Relaxed structures: Cc Cu2SiSe3(010) on F-43m GaSb(110)

2 cells of Cu2SiSe3(010) on 3 of GaSb(110), with [101] along [1-1-2]; the film is strained by −2.0% and −3.9% in the plane and +2.3% along its normal. The learned potential PET-MAD placed the film on the substrate, for up to three pairs of terminations. DFT then relaxed up to 6 Å on each side of the interface, with the rest of the substrate held and the rest of the film rigid, and the same atoms of each slab alone.

The interface (32 Cu, 33 Ga, 33 Sb, 48 Se and 16 Si atoms), relaxed in r2SCAN+rVV10:
162
Lattice="4.3202 6.1097 0 -8.6404 6.1097 0 0 0 60.48" pbc="T T F"
Sb -2.166 1.736 7.053
Sb -6.486 7.846 7.053
Sb -2.166 7.846 7.053
Ga -0.007 0.458 7.833
Ga -4.328 6.568 7.833
Ga -0.007 6.568 7.833
Ga -2.155 3.026 9.391
Ga -6.476 9.136 9.391
Ga -2.156 9.136 9.391
Sb -4.317 4.568 9.519
Sb 0.003 4.568 9.519
Sb -4.317 10.677 9.519
Sb -2.157 1.552 11.626
Sb -6.477 7.662 11.626
Sb -2.157 7.662 11.626
Ga 0.003 0.015 11.662
Ga -4.317 6.124 11.662
Ga 0.003 6.124 11.662
Ga -2.16 3.055 13.808
Ga 2.16 3.055 13.808
Sb -4.32 4.582 13.808
Sb 0 4.582 13.808
Ga -2.16 9.165 13.808
Sb -4.32 10.692 13.808
Ga 0 0 15.968
Sb -2.16 1.527 15.968
Ga -4.32 6.11 15.968
Ga 0 6.11 15.968
Sb -6.48 7.637 15.968
Sb -2.16 7.637 15.968
Ga -2.16 3.055 18.128
Ga 2.16 3.055 18.128
Sb -4.32 4.582 18.128
Sb 0 4.582 18.128
Ga -2.16 9.165 18.128
Sb -4.32 10.692 18.128
Ga 0 0 20.288
Sb -2.16 1.527 20.288
Ga -4.32 6.11 20.288
Ga 0 6.11 20.288
Sb -6.48 7.637 20.288
Sb -2.16 7.637 20.288
Ga -2.16 3.055 22.448
Ga 2.16 3.055 22.448
Sb -4.32 4.582 22.448
Sb 0 4.582 22.448
Ga -2.16 9.165 22.448
Sb -4.32 10.692 22.448
Ga 0.024 0.047 24.571
Sb -2.151 1.534 24.631
Ga -4.331 6.094 24.604
Ga 0.002 6.109 24.611
Sb -2.165 7.608 24.577
Sb -6.462 7.683 24.627
Ga -2.193 9.25 26.62
Sb -4.268 4.477 26.697
Sb -4.298 10.771 26.721
Ga 2.171 3.137 26.77
Sb -0.034 4.613 26.78
Ga -2.095 2.962 26.88
Ga -4.537 6.227 28.604
Sb -2.272 7.611 28.684
Ga -8.275 6.062 28.936
Sb 2.249 7.315 28.927
Ga -0.174 6.086 29.012
Sb -6.42 7.952 29.018
Se -0.396 2.746 30.915
Se -4.941 5.216 30.922
Si -2.955 10.976 30.884
Se -2.941 8.621 31.072
Si -0.359 5.038 31.178
Cu -5.098 7.62 31.282
Se 1.874 5.275 31.473
Cu 2.047 7.645 31.53
Cu 0.256 1.745 32.94
Se -1.636 5.607 32.976
Cu -1.73 7.954 32.992
Se -3.605 11.635 32.986
Cu -3.847 4.819 33.062
Se 0.57 8.554 33.191
Se -6.035 8.491 33.268
Cu 2.894 4.701 33.497
Cu -0.722 4.789 35.001
Se -0.543 2.43 35.09
Se -4.891 5.53 35.149
Si -4.865 7.88 35.088
Si 1.63 7.939 35.087
Se -2.713 8.509 35.087
Cu -2.834 10.845 35.082
Se 1.545 5.574 35.219
Se -5.993 8.624 37.031
Se 0.488 8.624 37.031
Cu 0.398 1.695 37.148
Si -3.769 4.861 37.125
Si 2.712 4.861 37.125
Se -1.628 5.457 37.119
Cu -1.762 7.805 37.148
Se -3.788 11.566 37.119
Se -4.859 5.48 38.988
Se 1.621 5.48 38.988
Cu -4.945 7.829 39.022
Cu 1.536 7.829 39.022
Se -0.538 2.425 39.199
Cu -0.625 4.775 39.164
Se -2.698 8.535 39.199
Cu -2.785 10.884 39.164
Cu -3.923 4.749 41.038
Cu 2.558 4.749 41.038
Si 0.555 1.807 41.062
Si -1.606 7.916 41.062
Se -5.945 8.511 41.068
Se 0.535 8.511 41.068
Se -1.675 5.569 41.155
Se -3.835 11.679 41.155
Se -0.593 2.514 43.007
Se -2.753 8.624 43.007
Si -0.529 4.861 43.101
Se -4.868 5.457 43.095
Se 1.612 5.457 43.095
Cu -5.003 7.805 43.124
Cu 1.478 7.805 43.124
Si -2.689 10.971 43.101
Cu 0.456 1.719 44.998
Se -1.619 5.48 44.964
Cu -1.705 7.829 44.998
Se -3.779 11.59 44.964
Cu -3.865 4.775 45.14
Cu 2.615 4.775 45.14
Se -5.938 8.535 45.175
Se 0.542 8.535 45.175
Se -0.545 2.402 47.043
Cu -0.683 4.749 47.014
Si -4.846 7.916 47.037
Si 1.635 7.916 47.037
Se -2.705 8.511 47.043
Cu -2.843 10.859 47.014
Se -4.915 5.569 47.131
Se 1.565 5.569 47.131
Se -5.987 8.611 48.988
Se 0.493 8.611 48.988
Cu 0.368 1.693 49.102
Si -3.791 4.853 49.081
Si 2.689 4.853 49.081
Se -1.633 5.438 49.081
Cu -1.793 7.803 49.102
Se -3.793 11.548 49.081
Se -4.884 5.506 50.913
Se 1.596 5.505 50.913
Cu -4.935 7.918 51.09
Cu 1.546 7.918 51.09
Se -0.478 2.493 51.156
Se -2.638 8.602 51.156
Cu -0.763 5.015 51.307
Cu -2.923 11.125 51.307
Cu -3.408 4.322 52.284
Cu -5.568 10.432 52.284
Si -7.724 7.359 52.405
Si -1.243 7.36 52.405
Se -5.922 8.334 53.247
Se 0.558 8.334 53.247
Se -1.715 5.464 53.446
Se -3.875 11.574 53.446

The strained slab of Cc Cu2SiSe3(010) alone (32 Cu, 48 Se and 16 Si atoms), relaxed in r2SCAN+rVV10:
96
Lattice="4.3202 6.1097 0 -8.6404 6.1097 0 0 0 35.84" pbc="T T F"
Se -0.659 2.301 6.55
Se -4.745 5.657 6.615
Se -2.485 8.707 6.67
Se 1.585 5.201 6.803
Si -0.218 4.189 7.64
Si -6.408 4.574 7.612
Cu 1.939 7.319 7.698
Cu -4.327 7.698 7.682
Cu 0.384 1.979 8.666
Cu -4.062 4.684 8.667
Cu -1.884 7.785 8.791
Cu 2.714 4.942 8.913
Se -1.71 5.377 8.853
Se -7.958 5.641 8.862
Se 0.447 8.444 9.105
Se -5.92 8.643 9.107
Se -0.513 2.392 10.924
Cu -0.675 4.764 10.905
Si -4.853 7.918 10.946
Si 1.639 7.936 10.944
Se -2.696 8.507 10.936
Cu -2.832 10.868 10.911
Se -4.879 5.559 11.001
Se 1.589 5.579 10.999
Se -5.984 8.63 12.881
Se 0.497 8.63 12.881
Cu 0.407 1.702 12.999
Si -3.76 4.868 12.976
Si 2.721 4.868 12.976
Se -1.619 5.463 12.97
Cu -1.753 7.811 12.999
Se -3.779 11.573 12.97
Se -4.85 5.487 14.839
Se 1.63 5.487 14.839
Cu -4.936 7.835 14.872
Cu 1.545 7.835 14.872
Se -0.529 2.432 15.05
Cu -0.616 4.781 15.014
Se -2.689 8.541 15.05
Cu -2.776 10.891 15.014
Si 0.564 1.813 16.912
Cu -3.914 4.755 16.888
Cu 2.567 4.755 16.888
Si -1.597 7.923 16.912
Se -5.936 8.518 16.918
Se 0.544 8.518 16.918
Se -1.666 5.576 17.006
Se -3.826 11.686 17.006
Se -0.584 2.521 18.857
Se -4.859 5.463 18.946
Se 1.621 5.463 18.946
Se -2.744 8.63 18.857
Si -0.52 4.868 18.952
Cu -4.994 7.811 18.975
Cu 1.487 7.811 18.975
Si -2.68 10.978 18.952
Cu 0.465 1.725 20.848
Se -1.61 5.487 20.815
Cu -1.696 7.835 20.848
Se -3.77 11.596 20.815
Cu -3.856 4.781 20.99
Cu 2.624 4.781 20.99
Se -5.929 8.541 21.025
Se 0.551 8.541 21.025
Se -0.536 2.408 22.894
Cu -0.674 4.755 22.864
Si -4.837 7.923 22.888
Si 1.644 7.923 22.888
Se -2.696 8.518 22.894
Cu -2.834 10.865 22.864
Se -4.906 5.576 22.981
Se 1.574 5.576 22.981
Se -5.978 8.618 24.838
Se 0.502 8.618 24.838
Si -3.782 4.86 24.931
Si 2.698 4.86 24.931
Se -1.624 5.445 24.932
Se -3.784 11.554 24.932
Cu 0.376 1.7 24.953
Cu -1.784 7.809 24.953
Se -4.875 5.512 26.763
Se 1.605 5.512 26.763
Cu -4.926 7.925 26.94
Cu 1.555 7.925 26.94
Se -0.469 2.499 27.007
Se -2.629 8.609 27.007
Cu -0.754 5.022 27.157
Cu -2.914 11.131 27.157
Cu -3.399 4.329 28.135
Cu -5.559 10.438 28.135
Si -7.715 7.366 28.255
Si -1.234 7.366 28.255
Se -5.913 8.341 29.097
Se 0.567 8.341 29.097
Se -1.706 5.471 29.297
Se -3.866 11.581 29.297
